Relaxed point defects in MgO (Fm-3m)

Each is one defect in a periodic cell, named by the atoms that it adds and removes. Nearby atoms may have rearranged, and its site needn't be the most stable one. Unless it was free, the lattice is the bulk crystal's, which may come from another functional.

N in place of one O atom (Mg39NO38, charge +1, atomic moments summing to 1.5 μB), loosely relaxed in r2SCAN:
78
Lattice="-6.3065 4.2043 6.3065 -6.3065 -6.3065 4.2043 6.3065 4.2043 6.3065" pbc="T T T"
O -2.107 -2.108 2.111
Mg -2.118 -0.01 2.103
O -0.004 0.005 2.097
Mg -4.218 -4.239 4.096
O -4.203 -2.138 4.238
Mg -2.098 -2.099 4.207
Mg -4.203 0.007 4.203
O -2.102 0.002 4.203
Mg -0.002 0.001 4.198
O -4.201 2.102 4.2
Mg -2.114 2.105 4.207
O 0.028 2.109 4.173
Mg 2.118 2.141 4.31
Mg -6.432 -4.218 6.292
N -4.203 -4.202 6.305
O -6.287 -2.126 6.307
O -2.096 -2.102 6.309
Mg -4.186 -2.007 6.34
Mg -6.31 0.011 6.302
O -4.202 0.021 6.307
Mg -2.091 0.015 6.303
O 0.007 0.011 6.295
O -6.309 2.103 6.306
Mg -4.203 2.101 6.297
O -2.094 2.108 6.304
Mg -0.001 2.108 6.316
O 2.105 2.108 6.327
Mg -2.098 4.198 6.298
O 4.204 4.206 6.31
O -8.406 -2.1 8.403
Mg -6.308 -2.092 8.414
O -4.201 -2.087 8.423
Mg -2.092 -2.087 8.417
Mg -8.405 -0.001 8.395
O -6.313 -0.001 8.409
Mg -4.203 0.006 8.415
O -2.097 0.005 8.407
Mg -0.006 0.001 8.393
Mg -6.316 2.092 8.41
O -4.205 2.086 8.406
Mg -2.097 2.097 8.41
O 0.001 2.105 8.414
Mg 2.102 2.102 8.408
Mg -4.221 4.114 8.371
O -2.12 4.233 8.406
Mg 0.014 4.2 8.41
O 2.102 4.195 8.417
O -10.511 -2.112 10.493
O -6.307 -2.1 10.513
Mg -4.202 -2.088 10.522
O -8.434 -0.002 10.539
Mg -6.293 0.002 10.505
O -4.205 0.004 10.512
Mg -2.118 0.002 10.501
O 0.007 -0.004 10.521
O -6.304 2.105 10.509
Mg -4.204 2.099 10.509
O -2.102 2.109 10.509
Mg -0.002 2.102 10.51
O -4.203 4.244 10.473
Mg -2.098 4.209 10.508
O 0.003 4.203 10.509
O -2.106 6.316 10.497
Mg 0.019 6.309 10.518
Mg -8.28 0.019 12.624
O -6.276 0.003 12.612
Mg -4.203 0.002 12.612
O -2.13 0.002 12.611
Mg -6.288 2.117 12.609
O -4.202 2.115 12.602
Mg -2.114 2.112 12.609
Mg -4.202 4.209 12.609
O -2.101 4.207 12.604
Mg -2.094 6.31 12.624
Mg -0.008 8.399 12.602
O -6.304 2.105 14.709
Mg -4.205 2.092 14.7
O -4.205 4.203 14.691

N in place of one O atom (Mg39NO38, charge +3), loosely relaxed in r2SCAN:
78
Lattice="-6.3065 4.2043 6.3065 -6.3065 -6.3065 4.2043 6.3065 4.2043 6.3065" pbc="T T T"
O -2.08 -2.104 2.123
Mg -2.127 -0.021 2.104
O 0.02 0.033 2.097
N 0.921 2.102 3.277
Mg -4.187 -4.212 3.978
Mg -2.1 -2.126 4.208
Mg -0.007 -0.129 4.207
Mg -4.199 0.013 4.192
O -2.079 0.011 4.198
O -4.212 2.119 4.211
Mg -2.21 2.11 4.192
O -0.027 2.102 4.231
O -4.199 -2.17 4.253
Mg 2.424 2.102 4.487
Mg -6.6 -4.206 5.985
O -2.142 -2.166 6.3
O -6.291 -2.136 6.292
Mg -4.207 -1.937 6.307
Mg -6.299 0.036 6.281
O -4.197 0.035 6.294
Mg -2.089 0.025 6.285
O 0.009 0.016 6.265
O -6.278 2.12 6.312
Mg -4.193 2.108 6.302
O -2.073 2.122 6.28
Mg 2.113 4.22 6.331
Mg 0.017 2.111 6.404
O 2.13 2.107 6.365
O -8.384 -2.11 8.39
O -4.194 -2.14 8.381
Mg -2.049 -2.085 8.384
Mg -6.314 -1.983 8.409
Mg -8.39 0.005 8.378
O -6.298 0.009 8.392
Mg -4.191 0.022 8.389
O -2.095 -0.008 8.365
Mg 0.002 -0.002 8.362
Mg -6.297 2.071 8.408
O -4.192 2.075 8.407
Mg -2.088 2.094 8.396
O 0.007 2.113 8.411
Mg 2.124 2.107 8.408
Mg -4.204 4.042 8.413
Mg 0.041 4.203 8.409
O 2.115 4.188 8.419
O -2.139 4.259 8.409
Mg -2.168 -0.009 10.413
O 0.033 -0.004 10.424
Mg -8.4 -2.098 10.504
O -6.292 -2.116 10.483
O -2.085 -2.104 10.496
O -8.437 -0.011 10.539
Mg -6.275 0 10.493
O -4.202 -0.018 10.474
O -6.293 2.077 10.505
Mg -4.183 2.066 10.512
O -2.086 2.09 10.494
Mg 0.015 2.12 10.467
O -4.188 4.239 10.485
Mg -2.046 4.177 10.497
O 0.026 4.195 10.504
O -2.013 6.306 10.472
Mg 0.048 6.307 10.509
O -10.507 -2.039 10.556
Mg -8.175 -0.007 12.593
O -6.232 -0.009 12.59
Mg -4.202 -0.003 12.594
O -2.167 -0.002 12.591
Mg -6.266 2.097 12.603
O -4.192 2.112 12.584
Mg -2.127 2.128 12.594
Mg -4.189 4.187 12.61
O -2.08 4.218 12.587
Mg -2.013 6.314 12.685
O -4.18 4.199 14.644
O -6.282 2.109 14.682
Mg -4.199 2.098 14.673
Mg -6.289 2.085 16.765

N in place of one O atom (Mg39NO38, charge +2, atomic moments summing to 2.4 μB), relaxed in r2SCAN:
78
Lattice="-6.3065 4.2043 6.3065 -6.3065 -6.3065 4.2043 6.3065 4.2043 6.3065" pbc="T T T"
O -2.098 -2.101 2.108
Mg -2.123 -0.004 2.104
O 0.022 0.026 2.103
Mg -4.202 -4.195 4.074
O -4.204 -2.117 4.225
Mg -2.093 -2.093 4.195
Mg -4.202 0.025 4.195
O -2.101 0.006 4.204
Mg -0.007 -0.004 4.21
O -4.205 2.119 4.213
Mg -2.123 2.11 4.209
O 0.018 2.105 4.182
Mg 2.102 2.099 4.332
Mg -6.44 -4.2 6.305
N -4.203 -4.202 6.305
O -6.286 -2.119 6.303
O -2.123 -2.123 6.302
Mg -4.205 -1.961 6.298
Mg -6.313 0.023 6.302
O -4.203 0.033 6.303
Mg -2.092 0.021 6.301
O -0.001 0.004 6.298
O -6.308 2.114 6.306
Mg -4.203 2.102 6.303
O -2.097 2.114 6.306
Mg -0.004 2.108 6.323
O 2.104 2.103 6.331
O 0.003 4.204 6.307
Mg 2.103 4.208 6.323
O 4.202 4.204 6.306
O -8.409 -2.097 8.405
Mg -6.315 -2.096 8.413
O -4.201 -2.13 8.377
Mg -2.089 -2.096 8.413
Mg -8.402 -0.001 8.389
O -6.309 -0.007 8.406
Mg -4.203 0.005 8.41
O -2.098 -0.007 8.406
Mg -0.005 -0.002 8.389
Mg -6.314 2.086 8.411
O -4.203 2.074 8.409
Mg -2.093 2.084 8.411
O -0.001 2.103 8.415
Mg 2.104 2.109 8.401
Mg -4.202 4.067 8.414
O -2.121 4.227 8.409
Mg 0.023 4.201 8.411
O 2.103 4.199 8.418
O -10.511 -2.069 10.539
Mg -8.398 -2.103 10.503
Mg -0.012 -2.103 10.503
O -8.425 0.003 10.53
Mg -6.283 -0.003 10.503
O -4.202 -0.013 10.5
Mg -2.121 -0.004 10.504
O 0.02 0.003 10.529
O -6.305 2.101 10.508
Mg -4.204 2.082 10.517
O -2.102 2.1 10.507
Mg -0.009 2.112 10.502
O -4.202 4.225 10.487
Mg -2.091 4.199 10.515
O 0.003 4.211 10.511
O -2.12 6.308 10.489
Mg 0.021 6.315 10.514
Mg -8.273 0 12.612
O -6.276 0.002 12.61
Mg -4.203 0.002 12.612
O -2.13 0.002 12.612
Mg -6.284 2.111 12.608
O -4.203 2.112 12.601
Mg -2.123 2.11 12.608
Mg -4.204 4.202 12.618
O -2.099 4.208 12.604
Mg -2.094 6.313 12.629
O -6.302 2.107 14.713
Mg -4.203 2.102 14.696
O -4.203 4.207 14.687

N in place of one O atom (Mg80NO79, charge -1), relaxed in r2SCAN:
160
Lattice="-4.2043 8.4086 8.4086 -8.4086 8.4086 -4.2043 -4.2043 -8.4086 8.4086" pbc="T T T"
Mg -8.408 6.311 -2.102
O -6.306 6.303 -2.102
O -8.443 8.374 -2.103
O -4.203 2.102 -0.004
Mg -2.098 2.102 -0.001
O -10.51 4.204 0.002
Mg -8.407 4.206 0.002
O -6.303 4.204 -0.001
Mg -4.202 4.206 -0.001
O -8.412 6.3 0.003
Mg -6.306 6.311 -0.001
Mg -8.404 8.414 -0.006
Mg -10.508 10.511 -0.003
Mg -6.306 0.001 2.104
O -4.203 0.001 2.101
Mg -2.098 0.001 2.102
O -10.509 2.102 2.099
Mg -8.408 2.102 2.106
O -6.295 2.102 2.094
Mg -4.2 2.102 2.101
O -2.105 2.102 2.1
Mg -10.51 4.203 2.106
O -8.404 4.207 2.096
Mg -6.306 4.204 2.104
O -4.203 4.204 2.101
O -10.512 6.314 2.095
Mg -8.409 6.307 2.102
O -6.305 6.299 2.109
Mg -10.511 8.41 2.101
O -8.414 8.406 2.108
O -10.522 10.511 2.11
Mg -8.41 10.511 2.098
Mg -10.511 12.612 2.101
Mg -6.307 -2.1 4.205
O -4.204 -2.102 4.204
Mg -2.101 -2.1 4.203
Mg -12.607 0.006 4.209
O -10.51 -0.035 4.169
Mg -8.413 0.006 4.21
O -6.298 -0.002 4.201
Mg -4.204 0 4.204
O -2.11 -0.002 4.207
O -8.372 2.102 4.169
Mg -6.309 2.102 4.207
O -4.204 2.102 4.204
Mg -12.607 4.199 4.209
O -10.51 4.239 4.169
Mg -8.413 4.199 4.21
O -6.298 4.207 4.201
Mg -4.204 4.205 4.204
O -2.11 4.207 4.207
Mg -10.511 6.302 4.205
O -8.405 6.313 4.201
Mg -6.307 6.305 4.205
O -4.204 6.307 4.204
O -10.514 8.41 4.206
Mg -8.41 8.408 4.202
O -6.308 8.409 4.203
Mg -10.513 10.511 4.204
O -8.413 10.511 4.203
O -10.514 12.612 4.206
Mg -10.51 2.102 4.252
Mg -6.305 -4.205 6.306
O -4.207 -4.202 6.298
Mg -8.409 -2.098 6.306
O -6.299 -2.109 6.305
Mg -4.203 -2.104 6.307
Mg -10.511 0.048 6.306
O -8.374 -0.035 6.307
Mg -6.31 0.001 6.307
O -4.206 0.001 6.308
Mg -12.564 2.102 6.306
N -10.511 2.102 6.306
Mg -8.457 2.102 6.307
O -6.303 2.102 6.309
Mg -4.209 2.102 6.307
O -12.648 4.239 6.306
Mg -10.511 4.157 6.306
O -8.374 4.239 6.307
Mg -6.31 4.203 6.307
O -4.206 4.204 6.308
Mg -12.612 6.302 6.306
O -10.511 6.31 6.306
Mg -8.409 6.302 6.306
O -6.299 6.314 6.305
Mg -4.203 6.308 6.307
O -12.612 8.41 6.309
Mg -10.511 8.405 6.306
O -8.41 8.41 6.304
Mg -6.305 8.41 6.306
Mg -12.613 10.511 6.309
O -10.511 10.511 6.306
Mg -8.408 10.511 6.304
O -12.612 12.612 6.309
Mg -10.511 12.617 6.306
O -8.41 12.612 6.304
O -4.239 -6.306 8.373
O -6.312 -4.202 8.403
O -8.406 -2.108 8.412
Mg -6.306 -2.102 8.409
O -4.207 -2.096 8.405
O -10.512 -0.035 8.444
Mg -8.415 0.006 8.404
O -6.301 -0.002 8.413
Mg -4.207 -0.001 8.41
O -12.648 2.102 8.443
Mg -10.511 2.102 8.36
O -8.374 2.102 8.444
Mg -6.311 2.102 8.41
O -4.205 2.102 8.413
Mg -12.608 4.199 8.403
O -10.512 4.239 8.443
Mg -8.415 4.199 8.404
O -6.301 4.207 8.413
Mg -4.207 4.206 8.41
O -12.616 6.313 8.412
Mg -10.511 6.302 8.408
O -8.406 6.313 8.412
Mg -6.306 6.307 8.409
O -4.207 6.3 8.405
O -14.714 8.409 8.41
Mg -12.612 8.408 8.411
O -10.508 8.41 8.407
Mg -8.406 8.408 8.408
O -6.312 8.406 8.403
Mg -14.714 10.511 8.413
O -12.609 10.511 8.41
Mg -10.508 10.511 8.409
Mg -6.302 -4.205 10.51
Mg -8.409 -2.1 10.51
O -6.313 -2.095 10.512
Mg -10.511 0.001 10.507
O -8.406 -0.002 10.519
Mg -6.308 0.001 10.511
O -10.513 2.102 10.514
Mg -8.411 2.102 10.508
O -6.298 2.102 10.522
O -12.618 4.207 10.516
Mg -10.511 4.203 10.507
O -8.406 4.207 10.519
Mg -6.308 4.204 10.511
O -14.717 6.299 10.504
Mg -12.613 6.307 10.511
O -10.509 6.314 10.517
Mg -8.409 6.305 10.51
O -6.313 6.299 10.512
Mg -14.714 8.41 10.514
O -12.608 8.406 10.505
Mg -6.306 -2.104 12.612
Mg -8.409 0 12.613
Mg -10.512 2.102 12.608
O -8.409 2.102 12.613
Mg -12.614 4.206 12.611
O -10.512 4.204 12.611
Mg -8.409 4.205 12.613
Mg -14.715 6.311 12.614
O -12.609 6.3 12.61
O -8.411 -0.002 14.707
O -10.519 2.102 14.704
Mg -8.406 2.102 14.717

N in place of one O atom (Mg80NO79, atomic moments summing to 0.7 μB), relaxed in r2SCAN:
160
Lattice="-4.2043 8.4086 8.4086 -8.4086 8.4086 -4.2043 -4.2043 -8.4086 8.4086" pbc="T T T"
Mg -8.407 6.306 -2.105
O -6.303 6.301 -2.105
O -8.404 8.414 -2.109
O -4.209 2.102 -0.001
Mg -2.112 2.102 -0.01
O -10.508 4.206 0.002
Mg -8.407 4.205 0
O -6.307 4.205 0.002
Mg -4.206 4.204 0.001
Mg -10.507 6.309 -0.002
O -8.405 6.31 -0.002
Mg -6.305 6.306 -0.001
O -10.506 8.413 -0.004
Mg -8.398 8.418 -0.011
Mg -6.307 0.001 2.105
O -4.204 0.002 2.102
Mg -2.102 0.001 2.098
O -10.514 2.099 2.097
Mg -8.41 2.1 2.103
O -6.309 2.102 2.106
Mg -4.206 2.103 2.102
O -2.108 2.105 2.098
Mg -10.513 4.204 2.102
O -8.413 4.201 2.106
Mg -6.311 4.203 2.105
O -4.21 4.205 2.104
O -10.509 6.306 2.103
Mg -8.409 6.306 2.102
O -6.309 6.306 2.102
Mg -10.506 8.409 2.099
O -8.404 8.411 2.098
O -10.508 10.511 2.098
Mg -8.407 10.513 2.102
Mg -10.51 12.611 2.099
Mg -6.304 -2.101 4.206
O -4.2 -2.1 4.205
O -10.512 -0.03 4.175
Mg -8.408 -0.006 4.204
O -6.304 0.001 4.205
Mg -4.202 0.001 4.203
Mg -10.543 2.072 4.17
O -8.421 2.095 4.216
Mg -6.306 2.1 4.208
O -4.205 2.102 4.204
Mg -2.103 2.105 4.201
O -10.518 4.196 4.212
Mg -8.42 4.195 4.216
O -6.312 4.2 4.208
Mg -4.207 4.203 4.206
O -2.105 4.203 4.204
Mg -10.513 6.307 4.206
O -8.413 6.303 4.207
Mg -6.311 6.303 4.206
O -4.209 6.304 4.203
Mg -12.611 8.409 4.204
O -10.51 8.408 4.203
Mg -8.41 8.408 4.204
O -6.31 8.406 4.202
O -12.608 10.511 4.206
Mg -10.509 10.509 4.203
O -8.409 10.51 4.202
O -10.511 12.608 4.202
Mg -6.306 -4.206 6.306
O -4.203 -4.204 6.303
Mg -8.399 -2.111 6.307
O -6.298 -2.109 6.306
Mg -4.201 -2.103 6.306
Mg -10.484 -0.03 6.278
O -8.38 -0.029 6.307
Mg -6.297 -0.009 6.308
O -4.199 -0.001 6.305
Mg -12.645 2.129 6.275
N -10.511 2.102 6.306
Mg -8.377 2.075 6.338
O -6.301 2.099 6.31
Mg -4.203 2.101 6.306
O -12.642 4.233 6.306
Mg -10.537 4.234 6.335
O -8.413 4.199 6.314
Mg -6.306 4.203 6.311
O -4.205 4.201 6.306
Mg -12.622 6.315 6.307
O -10.514 6.312 6.309
Mg -8.41 6.307 6.31
O -6.309 6.304 6.307
Mg -4.206 6.303 6.304
O -12.612 8.412 6.307
Mg -10.511 8.41 6.307
O -8.411 8.408 6.306
Mg -6.31 8.407 6.304
Mg -12.61 10.512 6.31
O -10.511 10.511 6.306
Mg -8.411 10.509 6.304
O -12.611 12.614 6.307
Mg -10.51 12.612 6.306
O -8.41 12.61 6.307
O -4.234 -6.307 8.379
O -6.312 -4.203 8.406
Mg -4.21 -4.202 8.407
O -8.41 -2.105 8.411
Mg -6.306 -2.102 8.409
O -4.203 -2.1 8.407
O -10.504 0.008 8.401
Mg -8.403 -0.002 8.411
O -6.301 -0.002 8.411
O -12.601 2.108 8.397
Mg -10.479 2.132 8.443
O -8.38 2.103 8.438
Mg -6.296 2.102 8.419
Mg -12.614 4.21 8.409
O -10.509 4.234 8.438
Mg -8.406 4.208 8.415
O -6.303 4.206 8.411
Mg -4.204 4.204 8.408
O -12.615 6.311 8.411
Mg -10.511 6.317 8.418
O -8.407 6.309 8.411
Mg -6.306 6.306 8.409
O -4.206 6.303 8.406
Mg -12.613 8.409 8.409
O -10.51 8.413 8.411
Mg -8.409 8.409 8.409
O -6.31 8.407 8.406
Mg -4.207 8.405 8.402
Mg -14.713 10.511 8.41
O -12.612 10.511 8.411
Mg -10.512 10.512 8.41
Mg -6.316 -4.196 10.51
Mg -8.412 -2.101 10.511
O -6.314 -2.096 10.511
Mg -10.509 0 10.511
O -8.409 -0.001 10.515
Mg -6.306 0.001 10.512
O -10.508 2.105 10.516
Mg -8.399 2.104 10.52
O -6.298 2.103 10.519
O -12.614 4.203 10.512
Mg -10.509 4.215 10.52
O -8.404 4.209 10.516
Mg -6.303 4.206 10.514
O -14.717 6.298 10.504
Mg -12.613 6.306 10.511
O -10.509 6.314 10.518
Mg -8.407 6.31 10.513
O -6.303 6.309 10.51
Mg -14.717 8.397 10.502
O -12.612 8.409 10.509
Mg -6.309 -2.104 12.611
Mg -8.411 -0.003 12.613
O -6.307 -0.001 12.612
Mg -10.513 2.102 12.612
O -8.409 2.102 12.613
Mg -12.613 4.203 12.613
O -10.51 4.205 12.614
Mg -8.406 4.207 12.613
Mg -14.715 6.296 12.604
O -12.61 6.301 12.611
O -8.413 -0.005 14.71
O -10.519 2.101 14.707
Mg -8.419 2.1 14.706

Li in place of one Mg atom (LiMg79O80, charge -1), relaxed in r2SCAN:
160
Lattice="-4.2043 8.4086 8.4086 -8.4086 8.4086 -4.2043 -4.2043 -8.4086 8.4086" pbc="T T T"
O -4.204 4.204 -2.102
Mg -8.409 6.338 -2.135
O -6.304 6.304 -2.1
O -8.41 8.409 -2.045
Li -0.002 0.005 0.006
O -4.211 2.108 -0.001
Mg -2.07 2.071 0
Mg -8.41 4.208 -0.004
O -6.306 4.205 0
Mg -4.201 4.2 -0.001
Mg -10.507 6.31 -0.005
O -8.409 6.301 0.007
Mg -6.311 6.31 -0.006
Mg -8.409 8.408 -0.003
Mg -10.507 10.507 -0.005
Mg -6.306 0 2.102
O -4.211 0 2.108
Mg -2.071 0 2.069
O -10.509 2.104 2.1
Mg -8.414 2.098 2.107
O -6.306 2.103 2.102
Mg -4.199 2.098 2.097
O -2.104 2.104 2.104
Mg -10.515 4.199 2.106
O -8.408 4.203 2.102
Mg -6.306 4.204 2.102
O -4.204 4.203 2.102
O -10.511 6.307 2.103
Mg -8.408 6.305 2.102
O -6.306 6.305 2.102
Mg -10.511 8.408 2.1
O -8.41 8.408 2.103
Mg -6.306 8.408 2.102
O -10.511 10.51 2.103
Mg -8.408 10.512 2.102
Mg -10.515 12.618 2.106
O -2.102 -4.205 4.204
Mg -6.306 -2.104 4.204
O -4.205 -2.103 4.203
O -10.452 0 4.206
Mg -8.411 0 4.205
O -6.306 0 4.206
Mg -4.2 0 4.198
O -2.109 0 4.21
Mg -10.542 2.071 4.205
O -8.401 2.108 4.205
Mg -6.306 2.104 4.204
O -4.205 2.102 4.203
O -10.505 4.212 4.204
Mg -8.412 4.2 4.206
O -6.307 4.205 4.204
Mg -4.203 4.209 4.208
O -2.102 4.204 4.204
Mg -10.508 6.305 4.205
O -8.407 6.306 4.203
Mg -6.301 6.31 4.21
O -4.203 6.3 4.197
O -10.511 8.408 4.203
Mg -8.402 8.408 4.209
O -6.312 8.408 4.197
Mg -10.508 10.512 4.205
O -8.407 10.511 4.203
O -10.505 12.605 4.204
Mg -6.303 -4.209 6.311
O -4.204 -4.197 6.301
Mg -8.413 -2.099 6.303
O -6.306 -2.102 6.307
Mg -4.203 -2.104 6.304
Mg -10.544 0 6.275
O -8.402 0 6.313
Mg -6.308 0 6.307
O -4.206 0 6.307
Mg -12.613 2.071 6.275
O -10.509 2.104 6.309
Mg -8.413 2.099 6.303
O -6.306 2.101 6.307
Mg -4.203 2.103 6.304
O -12.613 4.212 6.312
Mg -10.514 4.199 6.303
O -8.408 4.204 6.306
Mg -6.302 4.209 6.311
O -4.204 4.197 6.301
Mg -12.613 6.305 6.309
O -10.511 6.307 6.306
Mg -8.403 6.31 6.31
O -6.308 6.304 6.305
Mg -4.204 6.338 6.339
O -12.611 8.408 6.306
Mg -10.509 8.408 6.306
O -8.414 8.408 6.3
Mg -6.272 8.408 6.338
Mg -12.613 10.512 6.309
O -10.511 10.51 6.306
Mg -8.403 10.507 6.31
O -12.613 12.605 6.312
Mg -10.514 12.618 6.302
O -4.204 -6.249 8.409
O -6.312 -4.197 8.409
Mg -4.204 -4.207 8.409
O -8.41 -2.103 8.41
Mg -6.309 -2.103 8.408
O -4.204 -2.1 8.409
O -10.505 0 8.416
Mg -8.415 0 8.404
O -6.306 0 8.411
Mg -4.204 0 8.409
O -12.614 2.108 8.416
Mg -10.516 2.098 8.403
O -8.41 2.102 8.41
Mg -6.309 2.103 8.408
O -4.204 2.1 8.409
Mg -12.614 4.2 8.405
O -10.51 4.203 8.409
Mg -8.405 4.208 8.407
O -6.312 4.196 8.409
Mg -4.204 4.206 8.409
O -4.204 6.247 8.409
O -12.612 6.306 8.41
Mg -10.51 6.305 8.409
O -8.415 6.3 8.408
Mg -6.274 6.338 8.408
O -14.708 8.409 8.403
Mg -12.618 8.408 8.415
O -10.511 8.408 8.407
Mg -8.406 8.408 8.408
O -6.364 8.409 8.408
O -12.612 10.511 8.41
Mg -10.51 10.512 8.409
Mg -6.302 -4.209 10.507
Mg -8.409 -2.104 10.511
O -6.306 -2.102 10.51
O -8.407 0 10.51
Mg -6.306 0 10.513
O -10.511 2.103 10.511
Mg -8.409 2.104 10.511
O -6.306 2.101 10.51
O -12.612 4.205 10.511
Mg -10.511 4.204 10.511
O -8.409 4.205 10.511
Mg -6.302 4.209 10.507
O -14.713 6.304 10.509
Mg -12.618 6.31 10.516
O -10.511 6.305 10.511
Mg -8.403 6.31 10.506
O -6.308 6.304 10.513
Mg -14.747 8.408 10.545
O -12.605 8.409 10.506
Mg -6.31 -2.099 12.618
Mg -8.408 0 12.615
Mg -10.506 2.098 12.618
O -8.408 2.108 12.606
Mg -6.31 2.098 12.618
Mg -12.616 4.208 12.614
O -10.511 4.203 12.613
Mg -8.407 4.2 12.617
Mg -14.747 6.338 12.613
O -12.606 6.3 12.614
O -8.407 0 14.656
O -10.513 2.104 14.713
Mg -8.408 2.07 14.747

Cu in place of one Mg atom (CuMg38O39, charge +3), relaxed in r2SCAN:
78
Lattice="-6.3065 4.2043 6.3065 -6.3065 -6.3065 4.2043 6.3065 4.2043 6.3065" pbc="T T T"
O 0.001 0.004 1.963
O -2.091 -2.092 2.09
Mg -2.129 0.001 2.13
Cu -6.304 -6.303 4.205
Mg -4.177 -4.177 4.204
O -4.223 -2.105 4.208
Mg -2.106 -2.101 4.193
Mg -4.196 0.015 4.204
O -2.082 0 4.199
O -4.213 2.115 4.215
Mg -2.106 2.104 4.203
O 0.001 2.078 4.201
Mg 2.108 2.102 4.203
Mg 0.001 0.004 4.286
Mg -6.306 -4.185 6.333
O -4.213 -4.215 6.296
O -6.305 -2.131 6.287
Mg -4.196 -2.114 6.306
O -2.081 -2.099 6.311
Mg -6.304 -0.08 6.31
O -4.223 0.007 6.302
Mg -2.105 0.003 6.317
O 0.003 -0.015 6.337
Mg -4.175 2.08 6.307
O -2.107 2.122 6.31
Mg 0.003 2.102 6.317
O 2.111 2.121 6.31
O -6.306 2.245 6.31
O -8.414 -2.102 8.429
Mg -6.304 -2.114 8.403
O -4.196 -2.103 8.426
Mg -2.13 -2.099 8.38
Mg -8.412 0.002 8.407
O -6.305 0.005 8.38
Mg -4.197 0.002 8.406
O -2.091 -0.007 8.42
Mg 0.001 0.028 8.391
Mg -6.306 2.078 8.428
O -4.214 2.113 8.398
Mg -2.107 2.103 8.411
O 0.001 2.102 8.438
Mg 2.108 2.103 8.411
Mg -4.174 4.205 8.437
O -2.107 4.208 8.39
Mg 0.003 4.22 8.414
O 2.111 4.208 8.39
O -10.657 -2.1 10.511
Mg -8.326 -2.101 10.511
O -6.305 -2.1 10.511
Mg -4.282 -2.101 10.51
O -1.954 -2.101 10.51
O 0 -0.137 10.508
O -8.414 -0.017 10.508
Mg -6.304 0.005 10.5
O -4.196 -0.016 10.507
Mg -2.129 0.028 10.511
O -6.304 2.121 10.481
Mg -4.196 2.103 10.501
O -2.079 2.1 10.515
Mg 0.002 2.185 10.508
O -4.222 4.203 10.505
Mg -2.106 4.22 10.51
O 0.002 4.237 10.531
O -2.091 6.32 10.521
Mg 0.002 6.291 10.484
Mg -6.304 2.101 12.533
Mg -8.412 0.002 12.615
O -6.306 0.027 12.616
Mg -4.199 0.004 12.614
O -2.092 -0.011 12.603
O -4.222 2.107 12.62
Mg -2.106 2.089 12.614
Mg -4.195 4.207 12.623
O -2.078 4.21 12.609
Mg -2.129 6.282 12.612
Mg -4.174 2.103 14.688
O -4.213 4.196 14.726
O -6.306 2.101 14.855
